Relaxed structures from a DFT study of one W atom on free-standing monolayer 1H-MoS2 with one Mo vacancy

They can include metastable forms and reference structures, such as a clean host or a free molecule. Learned potentials proposed many of the starting structures, and made any amorphous part.

A slab (Mo26S54W, net moment 2 μB), relaxed in r2SCAN+rVV10:
81
Lattice="14.2758 8.2421 0 -14.2758 8.2421 0 0 0 17" pbc="T T F"
S -3.178 1.834 6.943
S -0.001 1.828 6.944
S 3.175 1.834 6.942
S -7.933 4.58 6.944
S -4.761 4.58 6.944
S -1.588 4.577 6.943
S 1.586 4.577 6.943
S 4.759 4.58 6.943
S 7.932 4.58 6.944
S -12.694 7.328 6.943
S -9.519 7.328 6.943
S -6.346 7.327 6.944
S -3.174 7.325 6.944
S -0.001 7.324 6.944
S 3.172 7.325 6.943
S 6.345 7.327 6.943
S 9.518 7.328 6.944
S 12.691 7.328 6.943
S -7.93 10.074 6.943
S -4.759 10.074 6.944
S -1.588 10.071 6.943
S 1.585 10.071 6.943
S 4.757 10.073 6.943
S 7.928 10.074 6.944
S -3.172 12.821 6.943
S -0.001 12.816 6.942
S 3.169 12.821 6.943
W -0.001 0 8.5
Mo -4.762 2.749 8.5
Mo -1.592 2.747 8.5
Mo 1.59 2.746 8.5
Mo 4.76 2.749 8.5
Mo -9.521 5.496 8.5
Mo -6.347 5.496 8.5
Mo -3.174 5.494 8.5
Mo -0.001 5.492 8.5
Mo 3.171 5.494 8.5
Mo 6.345 5.496 8.5
Mo 9.519 5.496 8.5
Mo -11.103 8.247 8.5
Mo -7.933 8.242 8.5
Mo -4.76 8.242 8.5
Mo -1.588 8.24 8.5
Mo 1.586 8.24 8.5
Mo 4.757 8.242 8.5
Mo 7.93 8.242 8.5
Mo 11.1 8.247 8.5
Mo -6.344 10.99 8.5
Mo -3.173 10.989 8.5
Mo -0.001 10.986 8.5
Mo 3.171 10.99 8.499
Mo 6.342 10.99 8.5
Mo -1.584 13.733 8.5
Mo 1.582 13.732 8.5
S -3.178 1.834 10.058
S -0.001 1.828 10.057
S 3.176 1.833 10.058
S -7.934 4.58 10.056
S -4.761 4.58 10.057
S -1.588 4.577 10.057
S 1.586 4.577 10.057
S 4.759 4.58 10.056
S 7.932 4.58 10.056
S -12.694 7.328 10.056
S -9.52 7.328 10.056
S -6.347 7.327 10.057
S -3.174 7.325 10.057
S -0.001 7.324 10.056
S 3.172 7.325 10.056
S 6.344 7.327 10.056
S 9.517 7.328 10.057
S 12.692 7.328 10.057
S -7.93 10.074 10.056
S -4.759 10.074 10.057
S -1.587 10.072 10.056
S 1.585 10.072 10.056
S 4.756 10.074 10.056
S 7.928 10.074 10.057
S -3.171 12.821 10.057
S -0.001 12.816 10.057
S 3.169 12.821 10.056
